Relaxed structures from a DFT study of these cases:
- Hf on Ga's site with added H near the interface of amorphous Al2O3 on amorphous InGaZnO4
- Hf on Ga's site near the interface of amorphous Al2O3 on amorphous InGaZnO4

They can include metastable forms and reference structures, such as a clean host or a free molecule. Learned potentials proposed many of the starting structures, and made any amorphous part.

A periodic cell (Al52Ga19HHfIn20O158Zn20, charge +2), relaxed in r2SCAN:
271
Lattice="11 0 0 0 11 0 0 0 25.6374" pbc="T T T"
O 7.571 9.476 0.218
O 0.268 9.912 0.239
Ga 8.301 3.74 0.302
In 2.579 3.941 0.488
Zn 6.946 0.246 0.665
Zn 3.546 0.52 0.665
O 5.703 7.183 0.655
Ga 5.702 5.299 1.049
In 9.408 9.084 1.031
O 8.982 5.302 1.113
In 10.949 6.137 1.14
In 3.576 7.503 1.074
O 1.388 7.716 1.133
O 5.844 3.221 1.164
O 3.849 5.367 1.347
O 3.092 2.183 1.64
O 9.08 2.637 1.596
Zn 10.978 2.889 1.619
O 3.335 9.819 1.622
O 0.421 0.97 1.744
Zn 1.46 9.647 1.823
O 0.938 4.457 2.157
O 5.814 0.266 2.349
O 8.788 10.605 2.443
Ga 5.759 2.097 2.542
O 9.624 7.541 2.519
O 6.406 5.543 2.847
Zn 8.467 5.799 2.964
Ga 10.353 0.317 3.071
O 4.306 7.692 3.075
Ga 2.805 2.002 3.422
Zn 8.808 2.886 3.472
O 0.383 9.739 3.471
In 4.256 9.877 3.511
O 1.041 6.712 3.672
O 7.125 2.096 3.8
O 4.564 2.69 3.871
Zn 4.957 4.685 3.858
Ga 1.333 4.88 3.928
Ga 10.737 7.988 3.922
In 7.357 10.905 4.068
O 2.905 0.381 4.24
Zn 2.862 7.112 4.207
In 6.049 7.308 4.241
O 9.403 4.508 4.273
O 1.638 3.025 4.372
O 10.093 1.484 4.479
O 6.027 9.361 4.451
O 3.215 5.194 4.55
O 7.936 6.842 4.977
Zn 1.552 10.167 5.017
O 2.905 8.811 5.082
Ga 5.702 2.42 5.427
O 6.219 4.206 5.479
O 8.732 10.107 5.475
Zn 0.024 3.037 5.574
O 10.661 8.162 5.725
O 6.487 0.859 5.851
O 0.841 4.95 5.866
In 8.355 4.958 5.998
O 5.061 6.852 6.101
In 2.728 4.034 6.307
In 9.729 0.613 6.463
In 8.674 8.238 6.491
O 4.12 2.418 6.588
Zn 0.318 6.587 6.692
O 0.789 10.785 6.709
In 3.811 8.281 6.889
Zn 2.669 0.928 6.965
O 9.593 2.775 6.962
O 1.427 2.551 7.122
Zn 5.649 5.292 7.054
O 4.055 10.384 7.189
O 9.455 6.312 7.346
O 1.703 7.732 7.612
In 6.363 10.829 7.567
O 7.031 8.791 7.668
O 7.327 4.649 7.88
Ga 0.77 9.351 7.889
O 4.015 4.649 7.995
O 8.404 0.498 8.111
Ga 4.363 2.621 8.508
In 8.031 2.663 8.524
O 6.073 1.968 8.585
O 10.077 9.119 8.618
In 0.208 3.069 8.744
O 3.241 1.142 9.002
Zn 8.694 5.566 9.014
O 4.176 8.308 9.016
Ga 3.848 10.237 9.078
O 1.936 9.761 9.367
O 10.929 1.134 9.46
In 6.375 8.194 9.509
O 9.446 3.847 9.633
Zn 2.136 7.686 9.604
O 5.652 10.509 9.556
Ga 4.163 5.195 9.789
O 1.658 3.923 9.976
In 9.327 10.979 9.967
Zn 1.616 0.549 10.07
Ga 9.931 7.993 10.135
O 5.586 6.275 10.239
O 8.295 7.096 10.154
O 4.38 3.395 10.267
O 0.384 6.949 10.347
Zn 6.102 1.228 10.482
O 8.045 1.561 10.561
O 2.99 6.329 10.714
Ga 2.806 3.015 11.205
O 9.758 9.44 11.313
In 1.058 5.329 11.532
O 6.046 8.751 11.483
O 2.144 1.396 11.68
In 9.146 2.846 11.78
Hf 4.545 7.4 11.763
Zn 7.654 6.349 11.968
O 3.505 9.262 11.964
O 5.297 1.163 12.21
O 10.904 3.729 12.277
O 8.083 4.558 12.39
Zn 5.191 10.269 12.419
O 2.854 4.301 12.495
O 10.118 1.059 12.761
O 5.913 6.697 13
Ga 0.93 1.25 13.053
Ga 9.801 9.01 13.133
O 8.413 7.767 13.248
Ga 2.264 9.158 13.311
H 2.725 6.359 13.405
O 3.237 7.181 13.448
O 0.565 8.294 13.422
O 0.695 5.647 13.646
Ga 5.996 1.987 13.659
O 7.833 2.212 13.754
Zn 4.01 4.297 13.941
Ga 6.728 8.128 13.947
O 1.575 10.773 13.932
O 5.841 3.787 13.978
Al 0.083 4.037 14.079
Al 7.734 4.11 14.063
O 6.26 9.937 14.101
O 1.043 2.554 14.292
Al 0.617 7.019 14.689
O 9.537 9.943 14.673
In 9.309 1.044 14.799
O 9.448 3.878 14.845
O 3.135 9.16 15.034
O 7.451 5.585 15.097
O 5.341 1.371 15.327
O 4.091 5.683 15.436
Al 3.667 7.492 15.47
O 5.675 7.569 15.475
Al 6.189 10.824 15.647
O 3.149 3.41 15.733
O 10.209 7.233 15.681
Al 2.018 10.413 15.678
O 1.97 6.785 15.753
Al 5.813 5.705 15.894
Al 1.391 2.499 16.057
O 0.715 4.265 16.054
Al 8.652 6.473 16.105
O 7.806 0.296 16.209
Al 2.422 5.056 16.154
Al 9.838 8.978 16.171
O 2.287 1.01 16.284
O 10.545 1.885 16.413
Al 4.649 2.693 16.405
O 8.159 8.225 16.364
O 0.528 9.63 16.357
Al 9.793 3.561 16.672
O 5.759 4.065 16.763
O 5.533 9.74 16.862
Al 6.518 8.195 17.029
O 8.076 2.8 17.235
O 8.945 5.127 17.235
O 3.906 7.663 17.37
O 6.67 6.33 17.46
O 2.744 10.155 17.642
Al 7.277 4.323 17.655
Al 7.885 1.138 17.769
O 4.309 1.915 17.921
O 2.52 5.194 17.902
Al 4.193 9.305 17.908
O 1.552 2.577 18.032
Al 2.646 1.052 18.138
Al 1 9.573 18.07
Al 2.709 6.859 18.417
O 10.334 3.491 18.494
O 10.152 9.084 18.465
O 1.363 7.954 18.605
O 6.494 0.526 18.669
O 9.335 0.792 18.72
Al 10.895 1.774 18.656
Al 1.153 4.281 18.684
O 0.889 0.195 18.81
O 6.759 8.475 18.779
O 0.127 5.735 18.897
Al 9.464 5.028 19.229
Al 7.216 6.755 19.214
Al 10.691 7.424 19.286
O 7.486 4.708 19.374
O 8.954 6.822 19.357
Al 5.123 1.499 19.483
Al 9.469 10.281 19.632
O 4.553 9.331 19.668
Al 6.384 9.961 19.83
O 3.346 0.868 19.874
O 3.459 6.721 19.999
O 0.459 1.901 20.434
O 1.881 4.223 20.371
O 5.952 6.366 20.395
O 5.983 2.786 20.464
O 8.002 10.18 20.527
Al 0.983 0.181 20.708
Al 6.155 4.598 20.815
Al 4.854 7.746 20.787
O 2.076 9.749 20.848
O 5.566 0.34 20.898
O 9.788 4.689 20.95
O 0.112 7.467 21.011
O 10.461 10.332 21.047
Al 3.761 10.464 20.968
Al 2.952 5.45 21.105
Al 1.294 2.973 21.497
O 6.212 8.773 21.483
O 4.383 4.551 21.66
Al 6.605 1.646 21.826
Al 0.061 5.771 21.827
Al 1.671 8.164 21.782
O 3.614 8.247 22.029
O 8.271 2.329 22.25
O 1.823 6.27 22.184
Al 7.603 9.611 22.155
O 7.196 4.835 22.316
Al 8.88 4.178 22.396
O 0.991 0.468 22.519
O 2.692 2.435 22.509
O 0.436 3.958 22.646
O 3.865 10.924 22.771
Al 4.143 3.343 22.927
Al 10.61 10.23 22.855
O 6.999 0.097 23.023
O 9.076 9.07 22.991
O 5.612 2.375 23.136
O 9.787 5.923 23.098
Al 2.46 0.834 23.309
O 0.777 8.861 23.275
O 5.033 6.44 23.609
Al 6.587 5.756 23.708
Al 4.149 7.909 23.65
Al 5.353 10.828 23.747
Al 9.284 7.452 23.759
Al 8.701 1.704 23.87
O 10.002 0.522 24.183
O 9.315 3.528 24.213
O 7.586 7.164 24.194
Al 0.1 3.928 24.337
O 5.36 9.124 24.261
O 4.065 3.47 24.691
O 2.832 8.048 24.779
O 2.138 0.512 24.968
Al 5.714 2.631 25.021
Al 1.047 8.395 25.009
O 6.704 4.61 25.1
O 5.197 0.802 25.24
O 7.501 1.945 25.181
O 1.005 5.145 25.207
O 10.274 7.655 25.224
Al 6.559 8.216 25.199
O 0.594 2.57 25.345
Al 0.436 0.74 25.498

A periodic cell (Al52Ga19HHfIn20O158Zn20, charge +2), relaxed in r2SCAN:
271
Lattice="11 0 0 0 11 0 0 0 25.6374" pbc="T T T"
O 7.574 9.479 0.227
O 0.276 9.915 0.239
Ga 8.299 3.743 0.313
In 2.576 3.941 0.496
Zn 6.954 0.256 0.66
Zn 3.555 0.536 0.663
O 5.711 7.179 0.66
In 9.412 9.081 1.043
Ga 5.698 5.295 1.074
O 8.981 5.307 1.111
In 3.58 7.498 1.058
O 1.393 7.716 1.141
O 5.864 3.223 1.18
In 10.956 6.134 1.162
O 3.844 5.373 1.335
O 3.106 2.192 1.64
O 9.081 2.639 1.609
Zn 10.981 2.888 1.627
O 3.356 9.809 1.582
O 0.428 0.969 1.743
Zn 1.479 9.65 1.819
O 0.941 4.451 2.182
O 5.849 0.275 2.356
O 9.645 7.535 2.534
O 8.806 10.593 2.463
Ga 5.805 2.107 2.57
O 6.402 5.534 2.873
Zn 8.467 5.793 2.961
Ga 10.377 0.302 3.076
O 4.315 7.684 3.066
Ga 2.849 1.998 3.425
Zn 8.851 2.856 3.499
O 0.41 9.725 3.48
In 4.299 9.869 3.457
O 1.046 6.681 3.712
O 7.153 2.089 3.848
O 4.598 2.669 3.896
Zn 4.983 4.671 3.948
Ga 10.758 7.98 3.941
Ga 1.353 4.841 3.966
In 7.385 10.896 4.105
O 2.947 0.35 4.18
Zn 2.872 7.096 4.191
O 9.381 4.513 4.272
In 6.047 7.3 4.255
O 1.664 2.984 4.381
O 10.12 1.452 4.495
O 6.039 9.357 4.455
O 3.217 5.173 4.583
O 7.935 6.847 4.984
Zn 1.609 10.181 4.993
O 2.945 8.811 5.068
Ga 5.723 2.385 5.48
O 8.784 10.052 5.465
Zn 0.111 2.939 5.635
O 6.153 4.206 5.555
O 10.692 8.122 5.754
O 6.563 0.841 5.922
O 0.868 4.87 5.905
In 8.295 4.951 5.96
O 5.061 6.801 6.114
In 2.802 3.983 6.363
In 9.787 0.521 6.483
In 8.694 8.207 6.519
O 4.144 2.26 6.61
Zn 0.285 6.505 6.656
O 0.88 10.731 6.722
In 3.842 8.234 6.843
O 9.735 2.598 7.04
Zn 2.699 0.871 7.092
O 1.506 2.487 7.165
Zn 5.676 5.316 7.278
O 9.427 6.284 7.369
O 4.163 10.204 7.387
O 1.801 7.672 7.563
In 6.395 10.787 7.644
O 7.039 8.767 7.673
O 7.463 4.402 7.804
Ga 0.828 9.294 7.891
O 8.456 0.383 8.15
O 4.015 4.446 8.076
In 8.086 2.525 8.523
Ga 4.411 2.598 8.547
O 10.132 9.005 8.591
O 6.088 1.825 8.651
In 0.233 2.953 8.766
Zn 8.629 5.46 9.003
O 3.336 1.048 9.106
O 5.841 6.135 9.116
Ga 3.922 10.173 9.268
O 1.964 9.658 9.377
O 10.994 1.005 9.48
Zn 2.046 7.448 9.484
In 6.445 8.106 9.522
O 4.22 8.303 9.581
O 9.469 3.767 9.666
O 5.807 10.341 9.742
O 1.665 3.759 10.011
Ga 4.553 5.17 9.997
In 9.359 10.933 10.019
Ga 9.937 7.897 10.1
Zn 1.663 0.433 10.152
O 8.274 7.043 10.18
O 0.37 6.825 10.345
O 4.52 3.333 10.364
Zn 6.132 1.178 10.567
O 8.066 1.502 10.588
O 3.033 6.193 10.571
Ga 2.89 2.956 11.221
O 9.729 9.338 11.287
In 1.09 5.189 11.508
Hf 4.182 7.624 11.58
O 2.178 1.352 11.726
In 9.148 2.838 11.765
O 5.388 5.953 11.815
Zn 7.484 6.286 11.949
O 3.335 9.499 12.015
O 5.918 8.551 12.072
O 5.251 1.233 12.26
O 10.908 3.669 12.321
O 8.113 4.567 12.38
O 2.835 4.241 12.518
Zn 4.986 10.386 12.635
O 10.106 1.04 12.732
Ga 0.907 1.313 13.049
Ga 9.738 8.948 13.099
O 8.286 7.735 13.207
Zn 4.46 4.821 13.261
O 3.127 7.232 13.326
H 2.577 6.428 13.376
O 0.496 8.287 13.419
Ga 2.11 9.257 13.359
O 0.695 5.65 13.612
Ga 5.983 2.047 13.708
O 7.832 2.218 13.764
Ga 6.721 8.46 13.841
O 5.909 3.861 13.992
O 1.443 10.829 14.016
Al 0.092 4.048 14.108
Al 7.783 4.116 14.054
O 6.287 10.223 14.147
O 1.019 2.558 14.33
O 9.46 9.932 14.598
Al 0.581 6.997 14.678
In 9.328 1.056 14.792
O 9.444 3.895 14.844
O 7.44 5.635 15.012
O 3.084 9.199 15.006
O 5.678 7.645 15.228
O 4.112 5.735 15.271
O 5.348 1.484 15.391
Al 3.659 7.534 15.417
O 10.164 7.25 15.644
O 1.977 6.812 15.693
Al 1.979 10.447 15.731
Al 6.205 10.969 15.748
O 3.082 3.431 15.837
Al 5.806 5.702 15.807
O 0.678 4.314 16.04
Al 1.416 2.547 16.08
Al 2.455 5.073 16.068
Al 8.589 6.514 16.084
Al 9.802 9.005 16.098
O 7.86 0.314 16.256
O 2.276 1.037 16.322
O 8.138 8.286 16.33
O 10.53 1.908 16.428
Al 4.59 2.78 16.426
O 0.461 9.669 16.373
Al 9.794 3.592 16.665
O 5.734 4.13 16.759
O 5.495 9.77 16.812
Al 6.487 8.243 16.956
O 8.06 2.818 17.231
O 8.899 5.154 17.196
O 6.644 6.418 17.347
O 3.936 7.684 17.305
Al 7.262 4.327 17.632
O 2.71 10.15 17.624
Al 7.909 1.172 17.803
O 2.508 5.246 17.839
O 4.298 1.961 17.942
Al 4.178 9.329 17.892
O 1.529 2.615 18.055
Al 0.959 9.598 18.091
Al 2.63 1.093 18.157
Al 2.715 6.891 18.372
O 10.308 3.53 18.485
O 10.161 9.116 18.54
O 6.482 0.544 18.642
Al 1.151 4.336 18.648
O 1.36 7.97 18.573
Al 10.891 1.819 18.674
O 6.726 8.514 18.724
O 0.888 0.23 18.822
O 9.336 0.839 18.772
O 0.105 5.769 18.875
Al 9.447 5.062 19.215
Al 7.191 6.796 19.158
O 7.452 4.76 19.332
O 8.929 6.853 19.321
Al 10.678 7.453 19.281
Al 5.12 1.527 19.483
O 4.535 9.357 19.649
Al 9.468 10.318 19.665
Al 6.374 9.98 19.813
O 3.335 0.888 19.88
O 3.454 6.753 19.963
O 1.873 4.266 20.345
O 5.939 6.399 20.357
O 0.454 1.934 20.452
O 5.993 2.812 20.458
O 7.987 10.194 20.521
Al 0.976 0.213 20.726
Al 6.146 4.633 20.8
Al 4.842 7.772 20.766
O 2.062 9.768 20.847
O 5.563 0.363 20.882
O 9.769 4.721 20.939
O 0.1 7.487 21.004
Al 3.751 10.482 20.966
Al 2.948 5.486 21.079
O 10.448 10.377 21.081
Al 1.302 3.018 21.485
O 6.199 8.793 21.461
O 4.376 4.58 21.642
Al 6.602 1.668 21.828
Al 0.054 5.794 21.82
Al 1.658 8.185 21.78
O 3.61 8.264 22.017
O 1.821 6.297 22.168
Al 7.591 9.624 22.15
O 8.271 2.349 22.252
O 7.188 4.863 22.304
Al 8.873 4.205 22.393
O 0.999 0.484 22.535
O 2.694 2.469 22.502
O 0.435 3.992 22.64
O 3.866 10.946 22.767
Al 4.146 3.379 22.925
Al 10.607 10.251 22.875
O 6.983 0.11 23.013
O 9.062 9.085 22.995
O 5.614 2.409 23.132
O 9.78 5.943 23.093
Al 2.468 0.868 23.312
O 0.765 8.869 23.278
O 5.026 6.445 23.604
Al 4.144 7.915 23.64
Al 6.58 5.764 23.714
Al 5.349 10.833 23.75
Al 9.277 7.467 23.765
Al 8.713 1.732 23.872
O 10.002 0.536 24.191
O 9.317 3.547 24.212
O 7.58 7.17 24.198
Al 0.102 3.944 24.335
O 5.358 9.127 24.26
O 4.064 3.481 24.694
O 2.824 8.045 24.767
O 2.147 0.535 24.969
Al 5.72 2.651 25.022
Al 1.042 8.394 25.012
O 6.697 4.608 25.1
O 5.205 0.816 25.237
O 7.509 1.957 25.18
O 1.004 5.154 25.219
O 10.271 7.659 25.232
Al 6.558 8.223 25.206
O 0.59 2.582 25.345
Al 0.443 0.748 25.501

A periodic cell (Al52Ga19HHfIn20O158Zn20, charge +4), relaxed in r2SCAN:
271
Lattice="11 0 0 0 11 0 0 0 25.6374" pbc="T T T"
O 7.566 9.467 0.238
O 0.263 9.903 0.232
Ga 8.287 3.726 0.26
In 2.577 3.937 0.504
O 5.681 7.169 0.639
Zn 6.916 0.219 0.699
Zn 3.538 0.523 0.69
In 9.408 9.086 1.04
Ga 5.687 5.282 1.061
O 8.984 5.271 1.11
In 10.957 6.132 1.141
In 3.563 7.505 1.09
O 1.386 7.717 1.138
O 5.824 3.218 1.172
O 3.838 5.37 1.359
O 9.1 2.72 1.621
Zn 0.014 2.874 1.627
O 0.386 0.956 1.736
O 3.058 2.175 1.669
O 3.326 9.83 1.661
Zn 1.452 9.653 1.822
O 0.933 4.46 2.161
O 5.796 0.265 2.375
O 8.775 10.614 2.446
O 9.623 7.52 2.507
Ga 5.767 2.098 2.554
O 6.412 5.551 2.842
Zn 8.462 5.792 2.972
Ga 10.346 0.306 3.087
O 4.322 7.698 3.08
Ga 2.816 2.005 3.46
Zn 8.828 2.88 3.517
O 0.372 9.731 3.466
In 4.249 9.893 3.548
O 1.057 6.72 3.667
O 7.143 2.092 3.795
O 4.576 2.695 3.877
Zn 4.974 4.689 3.872
Ga 1.333 4.887 3.933
Ga 10.729 7.973 3.912
In 7.355 10.903 4.088
Zn 2.879 7.109 4.203
In 6.067 7.314 4.246
O 2.897 0.403 4.338
O 9.413 4.529 4.258
O 1.637 3.04 4.385
O 10.107 1.49 4.482
O 3.224 5.2 4.54
O 6.022 9.364 4.481
O 7.948 6.844 4.987
Zn 1.519 10.122 5.029
O 2.909 8.803 5.076
Ga 5.72 2.43 5.431
O 6.246 4.212 5.475
O 8.734 10.123 5.498
Zn 0.055 3.045 5.608
O 10.661 8.178 5.707
O 6.492 0.866 5.854
O 0.853 4.982 5.872
In 8.39 4.956 6.011
O 5.061 6.845 6.094
In 2.737 4.07 6.315
In 9.748 0.634 6.472
In 8.678 8.245 6.499
O 4.125 2.445 6.565
Zn 0.322 6.623 6.684
O 0.816 10.806 6.723
Zn 2.711 0.949 6.848
O 9.578 2.82 6.935
In 3.848 8.292 6.881
Zn 5.676 5.299 7.048
O 1.438 2.591 7.145
O 4.099 10.385 7.151
O 9.47 6.332 7.358
O 1.712 7.793 7.596
In 6.414 10.828 7.57
O 7.045 8.79 7.705
O 7.338 4.663 7.886
Ga 0.799 9.414 7.947
O 4.041 4.652 8
O 8.427 0.516 8.111
Ga 4.373 2.641 8.481
In 8.046 2.675 8.517
O 6.082 1.977 8.556
O 10.108 9.142 8.646
In 0.221 3.136 8.765
O 3.27 1.154 8.945
Zn 8.693 5.586 9.02
O 4.177 8.332 9.03
Ga 3.885 10.28 9.019
O 10.909 1.171 9.409
O 1.978 9.816 9.432
Zn 2.102 7.588 9.514
In 6.355 8.202 9.547
O 9.442 3.865 9.642
O 5.676 10.515 9.578
Ga 4.221 5.182 9.792
Zn 1.631 0.707 9.973
O 1.677 3.914 10.037
In 9.344 10.985 9.973
Ga 9.939 7.988 10.143
O 8.28 7.122 10.158
O 4.415 3.381 10.269
O 5.614 6.276 10.274
O 0.388 6.929 10.355
Zn 6.084 1.3 10.453
O 8.036 1.558 10.55
O 2.998 6.321 10.66
H 2.653 9.632 11.072
Ga 2.862 3.029 11.266
O 9.733 9.432 11.317
In 1.126 5.343 11.603
O 5.918 8.756 11.57
O 2.162 1.4 11.67
In 9.132 2.816 11.785
Hf 4.425 7.41 11.771
O 3.225 9.341 11.81
Zn 7.598 6.315 11.926
O 5.272 1.226 12.191
O 10.899 3.698 12.291
O 8.136 4.572 12.404
Zn 5.404 10.373 12.399
O 2.926 4.348 12.514
O 10.127 1.058 12.74
Ga 0.949 1.206 13.046
O 5.824 6.571 12.96
Ga 9.758 8.967 13.121
O 8.325 7.754 13.204
O 0.519 8.253 13.426
Ga 2.245 9.059 13.427
O 3.374 7.419 13.47
Zn 4.356 4.923 13.579
O 0.58 5.608 13.633
Ga 5.955 2.053 13.663
O 7.814 2.202 13.719
Ga 6.653 8.082 13.917
O 1.546 10.726 13.936
O 5.893 3.85 13.951
Al 0.061 3.999 14.117
Al 7.752 4.117 14.082
O 6.243 9.922 14.112
O 1.015 2.507 14.298
O 9.509 9.94 14.634
Al 0.601 6.968 14.671
In 9.296 1.05 14.791
O 9.42 3.834 14.861
O 7.456 5.595 15.119
O 3.117 9.213 15.139
O 5.33 1.401 15.312
O 4.119 5.691 15.407
Al 3.662 7.505 15.394
O 5.698 7.575 15.474
Al 6.17 10.847 15.644
O 1.977 6.766 15.702
O 10.2 7.226 15.671
Al 1.961 10.43 15.699
O 3.089 3.397 15.824
Al 5.817 5.716 15.944
O 0.676 4.261 16.036
Al 1.422 2.514 16.068
Al 2.446 5.042 16.096
Al 8.649 6.48 16.132
Al 9.826 8.976 16.111
O 7.794 0.309 16.201
O 2.266 1.003 16.309
O 10.536 1.878 16.417
Al 4.608 2.719 16.395
O 8.179 8.236 16.405
O 0.477 9.653 16.393
Al 9.797 3.556 16.682
O 5.753 4.071 16.778
O 5.537 9.759 16.874
Al 6.526 8.222 17.036
O 8.082 2.803 17.252
O 8.951 5.133 17.261
O 3.913 7.663 17.347
O 6.677 6.347 17.48
Al 7.275 4.312 17.667
O 2.716 10.161 17.704
Al 7.888 1.137 17.768
O 4.312 1.902 17.913
O 2.481 5.212 17.866
Al 4.174 9.309 17.889
Al 2.644 1.052 18.148
O 1.538 2.566 18.062
Al 0.978 9.576 18.103
Al 2.714 6.865 18.38
O 10.335 3.497 18.507
O 1.352 7.937 18.605
O 10.162 9.076 18.554
O 6.5 0.536 18.684
O 9.329 0.797 18.737
Al 10.893 1.773 18.684
Al 1.17 4.268 18.682
O 6.767 8.485 18.796
O 0.866 0.193 18.854
O 0.132 5.719 18.992
Al 9.445 5.006 19.249
Al 7.211 6.765 19.224
Al 10.683 7.434 19.283
O 7.479 4.71 19.388
O 8.958 6.81 19.393
Al 5.118 1.515 19.473
O 4.553 9.342 19.667
Al 9.467 10.294 19.662
Al 6.385 9.978 19.828
O 3.34 0.899 19.891
O 3.472 6.718 19.969
O 1.908 4.207 20.365
O 5.953 6.38 20.415
O 0.44 1.904 20.473
O 5.957 2.804 20.473
O 7.995 10.188 20.55
Al 0.976 0.181 20.734
Al 6.151 4.607 20.821
Al 4.849 7.765 20.771
O 5.563 0.353 20.905
O 2.091 9.754 20.869
O 9.757 4.668 20.978
O 0.113 7.453 21.026
Al 3.771 10.501 20.958
Al 2.965 5.451 21.072
O 10.459 10.317 21.082
Al 1.316 2.968 21.504
O 6.194 8.786 21.505
O 4.378 4.573 21.691
Al 6.582 1.655 21.821
Al 1.691 8.191 21.804
Al 0.04 5.723 21.853
O 3.607 8.192 22.041
O 1.8 6.283 22.125
O 8.247 2.316 22.246
Al 7.597 9.613 22.171
O 7.179 4.829 22.329
Al 8.838 4.132 22.411
O 0.993 0.452 22.547
O 2.699 2.422 22.523
O 0.469 3.98 22.646
O 3.87 10.907 22.777
Al 4.138 3.342 22.944
Al 10.602 10.224 22.882
O 9.067 9.059 23.005
O 7.017 0.111 23.052
O 9.779 5.923 23.109
O 5.603 2.367 23.151
Al 2.468 0.821 23.327
O 0.769 8.844 23.281
Al 6.587 5.749 23.724
O 5.022 6.428 23.656
Al 4.154 7.916 23.669
Al 9.276 7.447 23.775
Al 5.356 10.83 23.759
Al 8.648 1.639 23.858
O 9.983 0.503 24.187
O 9.309 3.51 24.194
O 7.58 7.154 24.21
Al 0.096 3.913 24.334
O 5.368 9.124 24.266
O 4.059 3.466 24.707
O 2.83 8.052 24.786
O 2.14 0.503 24.985
Al 5.698 2.619 25.038
Al 1.044 8.388 25.02
O 6.7 4.603 25.109
O 7.502 1.944 25.209
O 1.001 5.134 25.205
O 10.268 7.644 25.237
Al 6.56 8.215 25.209
O 5.194 0.794 25.259
O 0.584 2.558 25.341
Al 0.428 0.731 25.493
